Relaxed crystal structures

Sc2WC2 (P-3m1), relaxed in r2SCAN:
{"group": "P-3m1", "cell": {"a": 3.189, "c": 7.841}, "sites": [["W", "1a", 0, 0, 0], ["C", "2d", "1/3", "2/3", 0.1556], ["Sc", "2d", "1/3", "2/3", 0.6878]]}

Sc2W2C3 (C2/m), relaxed in r2SCAN:
{"group": "C2/m", "cell": {"a": 10.97, "b": 3.183, "c": 5.457, "beta": 108.12}, "sites": [["Sc", "4i", 0.3839, 0, 0.1583], ["W", "4i", 0.1483, 0, 0.3349], ["C", "2a", 0, 0, 0], ["C", "4i", 0.2471, 0, 0.7443]]}
